Relaxed structures: RbCuMnTe2

One point defect at a time was put into RbCuMnTe2: Mn vacancy; Te-on-Mn antisite. The perfect cell has 30 atoms. Its lattice was held, and the atoms relaxed.

RbCuMnTe2 (Imm2), spin-polarized, relaxed in r2SCAN (VASP):
{"group": "Imm2", "cell": {"a": 4.342, "b": 4.342, "c": 15.343}, "sites": [["Cu", "2b", 0, 0.5, 0.7499], ["Mn", "2b", 0, 0.5, 0.25], ["Rb", "2a", 0, 0, 0], ["Te", "2a", 0, 0, 0.355], ["Te", "2a", 0, 0, 0.645]]}

RbCuMnTe2 (started in Imm2), spin-polarized, relaxed in PBEsol (VASP) (doubtful: it relaxed to a cell whose proportions differ from the given one's by over 8%):
{"group": "C2", "cell": {"a": 5.977, "b": 15.066, "c": 4.227, "beta": 134.99}, "sites": [["Cu", "2b", 0, 0.25, 0.5], ["Mn", "2b", 0, 0.75, 0.5], ["Rb", "2a", 0, 0, 0], ["Te", "2a", 0, 0.3558, 0], ["Te", "2a", 0, 0.6442, 0]]}

A neutral Mn vacancy in RbCuMnTe2 (Imm2), 30-atom cell, spin-polarized, relaxed in r2SCAN (VASP):
{"group": "C2", "cell": {"a": 13.73, "b": 15.343, "c": 8.684, "beta": 108.43}, "sites": [["Cu", "2a", 0, 0.7495, 0], ["Cu", "2b", 0, 0.7497, 0.5], ["Cu", "4c", 0.1632, 0.2506, 0.3375], ["Cu", "4c", 0.1645, 0.2496, 0.8273], ["Mn", "2a", 0, 0.2572, 0], ["Mn", "4c", 0.1667, 0.7509, 0.8335], ["Mn", "4c", 0.1689, 0.7457, 0.334], ["Rb", "4c", 0.0007, 0.0043, 0.7482], ["Rb", "4c", 0.1647, 0.4975, 0.0843], ["Rb", "4c", 0.1663, 0.4982, 0.5812], ["Te", "4c", 0.0001, 0.6446, 0.2502], ["Te", "4c", 0.0009, 0.3491, 0.7421], ["Te", "4c", 0.1609, 0.1507, 0.5805], ["Te", "4c", 0.1655, 0.1474, 0.0833], ["Te", "4c", 0.1662, 0.8541, 0.0856], ["Te", "4c", 0.1667, 0.8539, 0.5805]]}

A neutral Mn vacancy in RbCuMnTe2 (Imm2), 30-atom cell, spin-polarized, relaxed in PBEsol (VASP) (doubtful: it relaxed to a cell whose proportions differ from the given one's by over 8%):
{"group": "C2", "cell": {"a": 13.369, "b": 15.066, "c": 8.454, "beta": 108.46}, "sites": [["Cu", "2a", 0, 0.7477, 0], ["Cu", "2b", 0, 0.7483, 0.5], ["Cu", "4c", 0.1668, 0.251, 0.8347], ["Cu", "4c", 0.1675, 0.2508, 0.3326], ["Mn", "2b", 0, 0.2571, 0.5], ["Mn", "4c", 0.1663, 0.751, 0.3333], ["Mn", "4c", 0.1678, 0.7458, 0.8331], ["Rb", "4c", 0.001, 0.0048, 0.2481], ["Rb", "4c", 0.1645, 0.4961, 0.5846], ["Rb", "4c", 0.1668, 0.4989, 0.0812], ["Te", "4c", 0.0001, 0.6431, 0.7496], ["Te", "4c", 0.0004, 0.3503, 0.2414], ["Te", "4c", 0.1619, 0.1502, 0.081], ["Te", "4c", 0.1651, 0.855, 0.5856], ["Te", "4c", 0.1652, 0.8543, 0.0788], ["Te", "4c", 0.1654, 0.147, 0.5827]]}

A neutral Te-on-Mn antisite in RbCuMnTe2 (Imm2), 30-atom cell, spin-polarized, relaxed in r2SCAN (VASP):
30
Lattice="-0.0001 8.6838 0 6.5128 2.1709 -7.6716 -6.5128 -2.1709 -7.6716" pbc="T T T"
Cu 2.73 4.269 -11.933
Mn -0.123 6.519 -11.694
Cu -2.247 -0.016 -11.558
Cu -2.417 4.387 -11.528
Cu 2.138 8.606 -11.515
Te 0.841 2.437 -10.752
Te -4.383 -0.003 -9.885
Te -4.544 4.34 -9.876
Te 4.377 4.332 -9.925
Te -0.119 8.534 -9.908
Te 4.249 8.659 -9.874
Te -0.439 4.759 -9.715
Rb -2.184 2.198 -7.807
Rb 6.401 2.196 -7.638
Rb 2.144 6.447 -7.609
Rb 6.434 6.453 -7.623
Rb -2.301 6.501 -7.53
Rb 2.213 2.26 -7.443
Te -4.167 -0.087 -5.64
Te -4.389 4.3 -5.486
Te -0.077 4.33 -5.452
Te 0.012 8.678 -5.485
Te 4.21 8.682 -5.521
Te 4.325 4.374 -5.358
Cu 0.031 2.158 -3.868
Mn 2.137 4.351 -3.852
Cu -0.117 6.506 -3.863
Mn -2.103 -0.064 -3.832
Mn -2.195 4.357 -3.825
Mn 2.118 8.676 -3.803

A neutral Te-on-Mn antisite in RbCuMnTe2 (Imm2), 30-atom cell, spin-polarized, relaxed in PBEsol (VASP) (doubtful: it relaxed to a cell whose proportions differ from the given one's by over 8%):
30
Lattice="0.0019 8.4544 0 6.3412 2.115 -7.5332 -6.3412 -2.115 -7.5332" pbc="T T T"
Cu 2.641 4.168 -11.762
Mn -0.095 6.379 -11.529
Cu 2.106 8.373 -11.354
Cu -2.203 -0.051 -11.309
Cu -2.34 4.297 -11.297
Te 0.891 2.369 -10.497
Te -4.287 -0.008 -9.688
Te -4.413 4.23 -9.682
Te 4.233 4.23 -9.739
Te -0.096 8.247 -9.7
Te 4.141 8.41 -9.687
Te -0.385 4.696 -9.554
Rb -2.09 2.141 -7.696
Rb 6.21 2.132 -7.525
Rb 6.26 6.288 -7.493
Rb -2.227 6.321 -7.398
Rb 2.111 6.268 -7.438
Rb 2.165 2.208 -7.251
Te -4.079 -0.097 -5.607
Te -4.264 4.203 -5.457
Te -0.019 -0.007 -5.384
Te -0.066 4.218 -5.362
Te 4.077 8.449 -5.414
Te 4.264 4.253 -5.211
Mn -2.115 -0.069 -3.76
Cu -0.009 2.1 -3.793
Mn -2.153 4.238 -3.785
Mn 2.079 4.235 -3.768
Cu -0.116 6.337 -3.785
Mn 2.028 8.451 -3.732
